Relaxed structures: C2/c Y2MoO6(100) on Pnma Ba3GeO(010)

2 cells of Y2MoO6(100) on 2 of Ba3GeO(010), with [010] along [101]; the film is strained by +0.1% and −2.9% in the plane and +1.0% along its normal. The learned potential PET-MAD placed the film on the substrate, for up to three pairs of terminations. DFT then relaxed up to 6 Å on each side of the interface, with the rest of the substrate held and the rest of the film rigid, and the same atoms of each slab alone.

The interface (60 Ba, 20 Ge, 24 Mo, 164 O and 48 Y atoms), relaxed in r2SCAN+rVV10:
316
Lattice="7.5074 7.5859 0 -7.5074 7.5859 0 0 0 64" pbc="T T F"
O -3.362 3.684 6.565
Ba -2.309 9.255 6.627
Ba 5.199 9.255 6.627
O -3.362 11.27 6.565
Ba -1.814 5.381 6.735
Ba -1.814 12.967 6.735
Ba 2.91 3.92 8.705
Ba 2.91 11.506 8.705
Ge -0.3 3.423 8.863
Ba -6.844 7.733 8.886
Ba 0.664 7.733 8.886
Ge -0.3 11.009 8.863
Ge -3.646 7.307 8.962
Ge 3.862 7.307 8.962
Ba -1.664 5.399 11.093
Ba -2.174 9.232 11.117
Ba 5.333 9.232 11.117
Ba -1.664 12.985 11.093
O -7.45 7.572 11.447
O 0.057 7.572 11.447
O 3.684 3.782 11.542
O 3.684 11.368 11.542
Ba 1.61 2.164 11.938
Ba -5.364 5.957 11.938
Ba 2.143 5.957 11.938
Ba 1.61 9.75 11.938
Ba -3.212 3.687 14.21
Ge 0.071 4.029 14.21
Ba -0.542 7.48 14.21
Ba 6.965 7.48 14.21
Ge -3.825 7.822 14.21
Ge 3.682 7.822 14.21
Ba -3.212 11.273 14.21
Ge 0.071 11.615 14.21
Ba 1.61 2.164 16.483
Ba -5.364 5.957 16.483
Ba 2.143 5.957 16.483
Ba 1.61 9.75 16.483
O 0 0 16.886
O -3.754 3.793 16.886
O 3.754 3.793 16.886
O 0 7.586 16.886
Ba -1.611 5.422 17.288
Ba -2.143 9.215 17.288
Ba 5.364 9.215 17.288
Ba -1.611 13.008 17.288
Ge -0.071 3.557 19.561
Ba 3.212 3.899 19.561
Ge -3.683 7.35 19.561
Ge 3.825 7.35 19.561
Ba -6.965 7.692 19.561
Ba 0.542 7.692 19.561
Ge -0.071 11.143 19.561
Ba 3.212 11.485 19.561
Ba -1.611 5.422 21.834
Ba -2.143 9.215 21.834
Ba 5.364 9.215 21.834
Ba -1.611 13.008 21.834
O 0 0 22.236
O -3.754 3.793 22.236
O 3.754 3.793 22.236
O 0 7.586 22.236
Ba 1.61 2.164 22.639
Ba -5.364 5.957 22.639
Ba 2.143 5.957 22.639
Ba 1.61 9.75 22.639
Ba -3.212 3.687 24.911
Ge 0.071 4.029 24.911
Ba -0.542 7.48 24.911
Ba 6.965 7.48 24.911
Ge -3.825 7.822 24.911
Ge 3.682 7.822 24.911
Ba -3.212 11.273 24.911
Ge 0.071 11.615 24.911
Ba 1.61 2.164 27.184
Ba -5.364 5.957 27.184
Ba 2.143 5.957 27.184
Ba 1.61 9.75 27.184
O 3.672 11.442 27.342
O 0.04 7.599 27.593
O -3.719 11.4 27.556
O -7.358 7.573 27.775
Ba -1.787 5.586 27.89
Ba -2.064 9.318 27.894
Ba -1.628 13.255 28
Ba 4.823 9.856 29
Ge 0.292 3.86 29.634
Ge -3.763 7.396 30.004
Ba 3.358 3.745 30.172
Ge -0.307 10.967 30.179
Ge 3.907 6.945 30.336
Ba 0.624 7.602 30.274
Ba -6.992 8.025 30.27
O 4.237 10.802 31.236
Ba 2.328 12.215 31.985
Ba -1.494 4.62 32.156
Ba -2.574 8.809 32.62
Ba -1.619 12.855 32.611
Ba 4.186 9.008 32.93
O -2.521 10.936 34.058
O -1.123 2.401 34.198
O -4.782 6.143 34.245
O 3.751 11.26 34.201
O -0.048 14.555 34.196
O -4.5 8.707 34.394
O 1.12 11.169 34.373
O -0.658 4.945 34.516
O 4.938 6.931 34.464
Mo -4.587 7.284 35.537
Mo 2.55 10.978 35.488
Mo -0.792 3.459 35.572
Mo 6.423 7.007 35.604
Y -4.242 10.686 35.563
Y -0.823 10.707 35.611
Y -0.697 6.872 35.721
Y 3.025 6.89 35.693
O 2.968 9.231 35.834
O 0.842 3.028 36.191
O -2.955 6.832 36.222
O -0.767 12.977 36.369
O -0.714 0.857 36.643
O 2.847 4.976 36.598
O -5.997 6.943 36.648
O -0.949 8.79 36.632
O -2.189 3.12 36.693
O -4.494 4.635 36.738
O 1.183 7.124 36.733
O -4.485 8.995 36.938
O 0.958 10.775 36.944
O -2.539 10.905 36.872
O -0.752 5.17 37.028
O 4.678 7.04 37.016
Y 1.128 1.366 38.037
Y -2.676 5.14 38.075
Y 4.847 8.932 38.103
Y 1.048 12.687 38.065
Y 4.739 5.053 38.186
Y 1.182 5.234 38.178
Y 0.94 8.856 38.155
Y -2.609 9.043 38.2
O 2.941 8.761 39.143
O 1.266 3.243 39.174
O -2.499 7.026 39.188
O -0.811 12.549 39.217
O -0.877 1.872 39.324
O -3.183 3.338 39.331
O -4.667 5.669 39.339
O -6.968 7.138 39.301
O 3.037 5.3 39.517
O 0.916 6.947 39.518
O -0.721 9.087 39.518
O -2.836 10.74 39.563
O -0.856 4.804 39.734
O 5.154 7.099 39.733
O -4.618 8.594 39.705
O 1.406 10.881 39.712
Mo -0.526 3.21 40.503
Mo -4.279 7.003 40.503
Mo 3 10.544 40.509
Mo -0.754 14.337 40.509
Y 2.916 3.421 40.737
Y 2.789 7.071 40.728
Y -0.837 7.214 40.737
Y -0.965 10.864 40.728
O 0.822 2.859 41.689
O -2.932 6.652 41.689
O 3.385 9.194 41.671
O -0.369 12.987 41.671
O -1.794 3.074 41.772
O -5.547 6.867 41.772
O 6.851 8.026 41.777
O 3.098 11.819 41.777
O 2.162 5.214 42.229
O 1.026 7.847 42.225
O -1.592 9.007 42.229
O -2.728 11.64 42.225
O -0.454 5.436 42.32
O 4.494 6.678 42.332
O -4.208 9.229 42.32
O 0.74 10.471 42.332
Y -2.548 4.865 43.265
Y -6.302 8.658 43.265
Y 5.089 8.8 43.277
Y 1.335 12.594 43.277
Mo 0.896 5.075 43.499
Mo 4.878 5.326 43.496
Mo -2.858 8.868 43.499
Mo 1.125 9.119 43.496
O 1.278 3.484 44.268
O -2.476 7.277 44.268
O 2.722 8.761 44.264
O -1.031 12.554 44.264
O -0.541 1.363 44.49
O -2.692 2.988 44.482
O -4.295 5.156 44.49
O -6.446 6.781 44.482
O 1.281 6.4 44.642
O -2.472 10.193 44.642
O 3.587 4.914 44.659
O -0.166 8.707 44.659
O -0.857 4.999 44.759
O 4.964 7.091 44.756
O -4.611 8.792 44.759
O 1.21 10.884 44.756
Y -0.836 3.027 45.912
Y 2.973 3.068 45.913
Y -4.59 6.82 45.912
Y -0.781 6.861 45.913
Y 3.108 7.03 45.913
Y 6.918 7.075 45.913
Y -0.646 10.823 45.913
Y 3.164 10.868 45.913
O 1.117 3.007 47.07
O -2.637 6.8 47.07
O 3.181 8.893 47.068
O -0.573 12.686 47.068
O 2.493 5.182 47.166
O 1.045 7.492 47.182
O -1.26 8.975 47.166
O -2.708 11.285 47.182
O -0.888 1.153 47.334
O -2.489 3.322 47.343
O -4.641 4.946 47.334
O -6.243 7.115 47.343
O -0.393 5.131 47.56
O 4.8 6.618 47.559
O -4.147 8.924 47.56
O 1.046 10.411 47.559
Mo 1.203 4.773 48.331
Mo -2.55 8.566 48.331
Mo 1.432 8.818 48.324
Mo -2.322 12.611 48.324
Y 0.993 1.3 48.549
Y -2.761 5.093 48.549
Y 4.874 9.029 48.559
Y 1.12 12.822 48.559
O 1.589 3.422 49.493
O -2.165 7.215 49.493
O 2.779 8.467 49.511
O -0.975 12.26 49.511
O 3.918 4.889 49.593
O 1.302 6.048 49.599
O 0.164 8.681 49.593
O -2.452 9.841 49.599
O -0.77 2.076 50.047
O -4.524 5.869 50.047
O 5.257 7.251 50.142
O 4.12 10.822 50.051
O 1.504 11.044 50.142
O 0.366 14.614 50.051
O -1.056 4.7 50.154
O -4.81 8.493 50.154
Y 3.163 6.68 51.087
Y -0.461 6.822 51.099
Y -0.59 10.473 51.087
Y -4.214 10.615 51.099
Mo -0.671 3.348 51.318
Mo 6.607 6.89 51.321
Mo -4.425 7.141 51.318
Mo 2.853 10.683 51.321
O 0.926 2.99 52.085
O -2.827 6.783 52.085
O 3.236 9.092 52.089
O -0.518 12.885 52.089
O 3.021 4.81 52.336
O 1.409 6.971 52.344
O -0.732 8.603 52.336
O -2.345 10.764 52.344
O -0.509 0.637 52.447
O -4.263 4.43 52.447
O -1.975 2.948 52.466
O -5.729 6.741 52.466
O -0.582 5.11 52.599
O 4.863 6.805 52.597
O -4.336 8.903 52.599
O 1.109 10.598 52.597
Y 1.351 5.083 53.734
Y 1.137 8.655 53.733
Y 5.01 8.714 53.746
Y -2.403 8.876 53.734
Y -2.617 12.448 53.733
Y 1.256 12.507 53.746
Y -2.472 4.96 53.757
Y -6.226 8.753 53.757
O 1.488 3.092 54.701
O -2.266 6.885 54.701
O 3.112 8.497 54.712
O -0.641 12.29 54.712
O -0.679 1.727 55.025
O -3.057 3.112 55.014
O -4.433 5.52 55.025
O -6.811 6.905 55.014
O 3.251 5.072 55.319
O 1.136 6.729 55.316
O -0.503 8.865 55.319
O -2.618 10.522 55.316
O -0.771 4.661 55.529
O 5.314 6.973 55.511
O -4.525 8.454 55.529
O 1.561 10.766 55.511
Y 2.909 3.096 56.167
Y -0.845 6.889 56.167
Y 3.107 7.066 56.172
Y -0.646 10.859 56.172
Mo -0.511 3.016 56.316
Mo -4.265 6.809 56.316
Mo 3.187 10.495 56.33
Mo -0.567 14.288 56.33
O -1.822 2.849 57.387
O 0.938 3.156 57.355
O -5.575 6.642 57.387
O -2.815 6.949 57.355
O 7.054 8.008 57.407
O 3.028 9.032 57.356
O 3.301 11.801 57.407
O -0.726 12.825 57.356

The strained slab of C2/c Y2MoO6(100) alone (24 Mo, 144 O and 48 Y atoms), relaxed in r2SCAN+rVV10:
216
Lattice="7.5074 7.5859 0 -7.5074 7.5859 0 0 0 36" pbc="T T F"
O -0.973 2.103 6.515
O -3.387 3.44 6.53
O -4.727 5.896 6.515
O -7.14 7.233 6.53
O -0.687 4.846 6.581
O 5.14 6.925 6.585
O -4.441 8.639 6.581
O 1.386 10.718 6.585
Mo -0.842 3.389 7.612
Mo 6.589 7.058 7.625
Mo -4.596 7.181 7.613
Mo 2.835 10.851 7.625
Y -0.757 6.8 7.754
Y 3.185 6.97 7.76
Y -4.511 10.593 7.754
Y -0.569 10.763 7.76
O 0.789 3.108 8.423
O -2.965 6.901 8.423
O 3.103 9.202 8.405
O -0.65 12.995 8.406
O 2.858 5 8.605
O 1.206 7.122 8.616
O -0.896 8.793 8.605
O -2.548 10.915 8.616
O -0.744 0.781 8.893
O -2.129 3.178 8.904
O -4.497 4.574 8.893
O -5.883 6.97 8.904
O -0.775 5.361 9.215
O 4.61 6.988 9.231
O -4.529 9.154 9.215
O 0.857 10.781 9.231
Y 1.07 1.373 10.173
Y 4.738 4.986 10.182
Y -2.684 5.165 10.173
Y 1.208 5.22 10.184
Y 0.985 8.779 10.182
Y 4.8 8.923 10.165
Y -2.545 9.013 10.184
Y 1.046 12.716 10.165
O 1.219 3.279 11.321
O -2.535 7.072 11.321
O 2.911 8.777 11.32
O -0.843 12.57 11.32
O -3.199 3.346 11.447
O -6.952 7.139 11.447
O -0.912 1.863 11.462
O -4.666 5.656 11.462
O 3.07 5.277 11.581
O 0.922 6.903 11.572
O -0.684 9.07 11.581
O -2.832 10.696 11.572
O -0.899 4.793 11.873
O 5.158 7.108 11.883
O -4.653 8.585 11.873
O 1.405 10.9 11.883
Mo -0.522 3.196 12.594
Mo -4.276 6.989 12.594
Mo 3.003 10.53 12.6
Mo -0.751 14.323 12.6
Y 2.92 3.407 12.829
Y 2.793 7.057 12.819
Y -0.834 7.2 12.829
Y -0.961 10.85 12.819
O 0.825 2.845 13.78
O -2.929 6.638 13.78
O 3.388 9.18 13.762
O -0.365 12.973 13.762
O -1.79 3.06 13.863
O -5.544 6.853 13.863
O 6.855 8.012 13.869
O 3.101 11.805 13.869
O 2.166 5.2 14.321
O 1.029 7.833 14.317
O -1.588 8.993 14.321
O -2.724 11.626 14.317
O -0.451 5.423 14.411
O 4.497 6.664 14.424
O -4.204 9.216 14.411
O 0.743 10.457 14.424
Y -2.545 4.851 15.357
Y -6.298 8.644 15.357
Y 5.093 8.787 15.368
Y 1.339 12.58 15.368
Mo 0.899 5.061 15.59
Mo 4.882 5.312 15.588
Mo -2.855 8.854 15.59
Mo 1.128 9.105 15.588
O 1.282 3.47 16.359
O -2.472 7.263 16.359
O 2.726 8.748 16.355
O -1.028 12.54 16.355
O -0.538 1.349 16.582
O -2.689 2.974 16.574
O -4.291 5.142 16.582
O -6.442 6.767 16.574
O 1.285 6.386 16.733
O -2.469 10.179 16.733
O 3.591 4.901 16.75
O 4.968 7.077 16.847
O -0.163 8.694 16.75
O 1.214 10.87 16.847
O -0.854 4.985 16.85
O -4.607 8.778 16.85
Y -0.832 3.013 18.003
Y 2.976 3.054 18.005
Y -4.586 6.806 18.003
Y -0.777 6.847 18.005
Y 3.111 7.016 18.004
Y 6.921 7.061 18.005
Y -0.642 10.809 18.004
Y 3.168 10.854 18.005
O 1.121 2.993 19.162
O -2.633 6.786 19.162
O 3.184 8.88 19.16
O -0.569 12.672 19.16
O 2.497 5.168 19.257
O 1.049 7.478 19.274
O -1.257 8.961 19.257
O -2.705 11.271 19.274
O -0.884 1.139 19.426
O -2.486 3.308 19.434
O -4.638 4.932 19.426
O -6.24 7.101 19.434
O -0.389 5.117 19.651
O 4.804 6.604 19.651
O -4.143 8.91 19.651
O 1.05 10.397 19.651
Mo 1.207 4.759 20.422
Mo -2.547 8.552 20.422
Mo 1.435 8.804 20.416
Mo -2.318 12.597 20.416
Y 0.997 1.286 20.641
Y -2.757 5.079 20.641
Y 4.877 9.015 20.65
Y 1.124 12.808 20.65
O 1.592 3.409 21.584
O -2.162 7.202 21.584
O 2.783 8.453 21.602
O -0.971 12.246 21.602
O 3.921 4.875 21.685
O 1.305 6.034 21.69
O 0.168 8.668 21.685
O -2.449 9.827 21.69
O -0.767 2.062 22.138
O -4.52 5.855 22.138
O 4.123 10.808 22.142
O 0.37 14.601 22.142
O -1.053 4.686 22.245
O 5.261 7.237 22.233
O -4.806 8.479 22.245
O 1.507 11.03 22.233
Y 3.167 6.666 23.178
Y -0.457 6.809 23.19
Y -0.587 10.459 23.178
Y -4.211 10.601 23.19
Mo -0.668 3.334 23.409
Mo 6.61 6.876 23.412
Mo -4.422 7.127 23.409
Mo 2.857 10.669 23.412
O 0.93 2.977 24.177
O -2.824 6.769 24.177
O 3.239 9.078 24.181
O -0.514 12.871 24.181
O 3.025 4.796 24.428
O 1.412 6.957 24.436
O -0.729 8.589 24.428
O -2.341 10.75 24.436
O -0.506 0.623 24.538
O -4.26 4.416 24.538
O -1.972 2.934 24.558
O -5.725 6.727 24.558
O -0.578 5.096 24.69
O 4.866 6.791 24.689
O -4.332 8.889 24.69
O 1.112 10.584 24.689
Y -2.469 4.947 25.848
Y 1.354 5.069 25.826
Y 1.14 8.641 25.824
Y -6.222 8.739 25.848
Y 5.014 8.7 25.837
Y -2.399 8.862 25.826
Y -2.614 12.434 25.824
Y 1.26 12.493 25.837
O 1.492 3.078 26.793
O -2.262 6.871 26.793
O 3.116 8.483 26.804
O -0.638 12.276 26.804
O -0.676 1.714 27.116
O -3.053 3.099 27.105
O -4.43 5.506 27.116
O -6.807 6.891 27.105
O 3.254 5.059 27.411
O 1.14 6.715 27.408
O -0.499 8.851 27.411
O -2.614 10.508 27.408
O -0.768 4.647 27.62
O 5.318 6.959 27.602
O -4.522 8.44 27.62
O 1.564 10.752 27.602
Y 2.913 3.082 28.259
Y -0.841 6.875 28.259
Y 3.111 7.052 28.263
Y -0.643 10.845 28.263
Mo -0.508 3.002 28.407
Mo -4.261 6.795 28.407
Mo 3.191 10.481 28.422
Mo -0.563 14.274 28.422
O 0.942 3.142 29.446
O -2.812 6.935 29.446
O 3.032 9.018 29.448
O -0.722 12.812 29.448
O -1.818 2.835 29.478
O -5.572 6.628 29.478
O 7.058 7.994 29.499
O 3.304 11.787 29.499
